Relaxed structures: Pm-3m AuZn(110) on P63/mmc Ru(10-10)

5 cells of AuZn(110) on 6 of Ru(10-10), with [1-1-1] along [1-210]; the film is strained by +3.1% and −3.9% in the plane and +1.2% along its normal. The learned potential PET-MAD placed the film on the substrate, for up to three pairs of terminations. DFT then relaxed up to 6 Å on each side of the interface, with the rest of the substrate held and the rest of the film rigid, and the same atoms of each slab alone.

The interface (30 Au, 60 Ru and 30 Zn atoms), relaxed in r2SCAN+rVV10:
120
Lattice="-5.3983 0 0 -2.6992 -12.8008 0 0 0 38.4" pbc="T T F"
Ru -5.397 -9.605 7.586
Ru -2.698 -9.605 7.586
Ru -5.397 -5.338 7.586
Ru -2.698 -5.338 7.586
Ru -5.397 -1.071 7.586
Ru -2.698 -1.071 7.586
Ru -6.746 -11.738 8.248
Ru -4.047 -11.738 8.248
Ru -6.746 -7.471 8.248
Ru -4.047 -7.471 8.248
Ru -4.047 -3.204 8.248
Ru -1.348 -3.204 8.248
Ru -6.749 -9.602 9.771
Ru -4.05 -9.602 9.771
Ru -4.05 -5.335 9.771
Ru -1.35 -5.335 9.771
Ru -4.05 -1.068 9.771
Ru -1.35 -1.068 9.771
Ru -5.399 -11.736 10.541
Ru -2.699 -11.736 10.541
Ru -5.399 -7.469 10.541
Ru -2.699 -7.469 10.541
Ru -5.399 -3.202 10.541
Ru -2.699 -3.202 10.541
Ru -5.399 -9.601 12.125
Ru -2.7 -9.601 12.125
Ru -5.399 -5.334 12.125
Ru -2.7 -5.334 12.125
Ru -5.399 -1.067 12.125
Ru -2.7 -1.067 12.125
Ru -6.752 -11.733 12.88
Ru -4.053 -11.733 12.884
Ru -6.744 -7.47 12.88
Ru -4.046 -7.469 12.883
Ru -4.049 -3.202 12.893
Ru -1.349 -3.199 12.893
Ru -6.749 -9.602 14.48
Ru -4.049 -9.603 14.483
Ru -4.038 -5.325 14.486
Ru -1.338 -5.328 14.474
Ru -4.057 -1.074 14.474
Ru -1.357 -1.077 14.488
Ru -5.411 -11.738 15.22
Ru -2.713 -11.743 15.222
Ru -5.384 -7.462 15.221
Ru -2.688 -7.466 15.218
Ru -5.395 -3.201 15.242
Ru -2.697 -3.201 15.227
Ru -5.396 -9.605 16.766
Ru -2.703 -9.601 16.762
Ru -5.395 -5.315 16.766
Ru -2.674 -5.336 16.755
Ru -5.394 -1.088 16.767
Ru -2.72 -1.066 16.759
Ru -6.721 -7.48 17.445
Ru -6.777 -11.724 17.452
Ru -4.07 -11.742 17.454
Ru -4.028 -7.462 17.451
Ru -4.031 -3.203 17.53
Ru -1.352 -3.201 17.527
Zn -3.962 -5.487 19.155
Zn -1.413 -0.915 19.163
Zn -5.538 -10.652 19.409
Zn -2.567 -8.599 19.38
Au -1.26 -5.569 19.37
Au -4.119 -0.841 19.384
Au -2.87 -11.138 19.773
Au -5.244 -8.098 19.758
Zn -5.381 -3.201 19.764
Au -2.675 -3.196 19.969
Au -5.009 -12.176 21.523
Au -2.984 -7.042 21.474
Au -6.766 -9.638 21.742
Zn -4.063 -9.576 21.696
Au -4.424 -4.587 21.805
Zn -7.662 -12.312 21.927
Zn -1.7 -4.635 21.893
Au -0.929 -1.899 21.869
Zn -3.639 -1.8 21.907
Zn -5.728 -6.971 21.964
Zn -6.109 -11.125 23.941
Zn -2.473 -8.429 23.902
Au -3.392 -10.968 23.988
Au -5.168 -8.59 24.039
Zn -4.034 -6.017 24.008
Zn -5.553 -3.45 23.99
Au -2.835 -3.322 24.015
Zn -1.965 -0.69 23.998
Au -1.363 -5.956 24.143
Au -4.679 -0.874 24.15
Zn -7.975 -12.277 26.272
Au -5.276 -12.277 26.272
Au -6.895 -9.716 26.272
Zn -4.196 -9.716 26.272
Zn -5.816 -7.156 26.272
Au -3.116 -7.156 26.272
Au -4.736 -4.596 26.272
Zn -2.037 -4.596 26.272
Zn -3.656 -2.036 26.272
Au -0.957 -2.036 26.272
Zn -6.085 -10.996 28.529
Au -3.386 -10.995 28.487
Au -5.005 -8.435 28.487
Zn -2.306 -8.435 28.529
Au -6.625 -5.875 28.487
Zn -3.925 -5.875 28.529
Zn -5.545 -3.315 28.529
Au -2.846 -3.315 28.487
Au -4.466 -0.755 28.487
Zn -1.766 -0.755 28.529
Zn -7.976 -12.28 30.823
Au -5.276 -12.28 30.759
Au -6.896 -9.72 30.759
Zn -4.198 -9.719 30.823
Zn -5.817 -7.159 30.823
Au -3.117 -7.159 30.759
Au -4.737 -4.599 30.759
Zn -2.038 -4.599 30.823
Zn -3.658 -2.039 30.823
Au -0.958 -2.039 30.759

The strained slab of Pm-3m AuZn(110) alone (30 Au and 30 Zn atoms), relaxed in r2SCAN+rVV10:
60
Lattice="-5.3983 0 0 -2.6992 -12.8008 0 0 0 25.6" pbc="T T F"
Zn -6.129 -11.046 7.174
Au -3.433 -11.037 7.204
Au -5.054 -8.484 7.212
Zn -2.355 -8.474 7.171
Zn -3.965 -5.927 7.176
Au -1.268 -5.919 7.21
Zn -5.595 -3.356 7.174
Au -2.896 -3.363 7.214
Au -4.521 -0.801 7.214
Zn -1.822 -0.792 7.178
Zn -2.676 -12.34 9.412
Zn -4.278 -9.791 9.415
Zn -5.902 -7.225 9.414
Zn -2.124 -4.668 9.415
Zn -3.747 -2.108 9.414
Au -5.378 -12.351 9.511
Au -6.978 -9.785 9.494
Au -3.205 -7.234 9.509
Au -4.825 -4.67 9.498
Au -1.049 -2.106 9.498
Zn -6.278 -11.126 11.71
Au -3.568 -11.125 11.656
Au -5.176 -8.559 11.653
Zn -2.488 -8.577 11.708
Zn -4.109 -6.008 11.708
Au -1.398 -6.001 11.654
Zn -5.731 -3.449 11.705
Au -3.022 -3.442 11.653
Au -4.639 -0.878 11.65
Zn -1.951 -0.896 11.71
Zn -7.982 -12.293 13.914
Au -5.283 -12.293 13.914
Au -6.902 -9.733 13.914
Zn -4.203 -9.733 13.914
Zn -5.822 -7.173 13.914
Au -3.123 -7.173 13.914
Au -4.743 -4.612 13.914
Zn -2.044 -4.612 13.914
Zn -3.663 -2.052 13.914
Au -0.964 -2.052 13.914
Au -3.393 -11.012 16.128
Au -5.013 -8.452 16.128
Au -6.632 -5.891 16.128
Au -2.853 -3.331 16.128
Au -4.473 -0.771 16.128
Zn -6.091 -11.012 16.171
Zn -2.313 -8.452 16.171
Zn -3.932 -5.892 16.171
Zn -5.552 -3.331 16.171
Zn -1.773 -0.771 16.171
Au -5.283 -12.296 18.4
Au -6.903 -9.736 18.4
Au -3.124 -7.176 18.4
Au -4.744 -4.616 18.4
Au -0.965 -2.055 18.4
Zn -7.983 -12.296 18.464
Zn -4.205 -9.736 18.464
Zn -5.824 -7.176 18.464
Zn -2.045 -4.615 18.464
Zn -3.665 -2.055 18.464
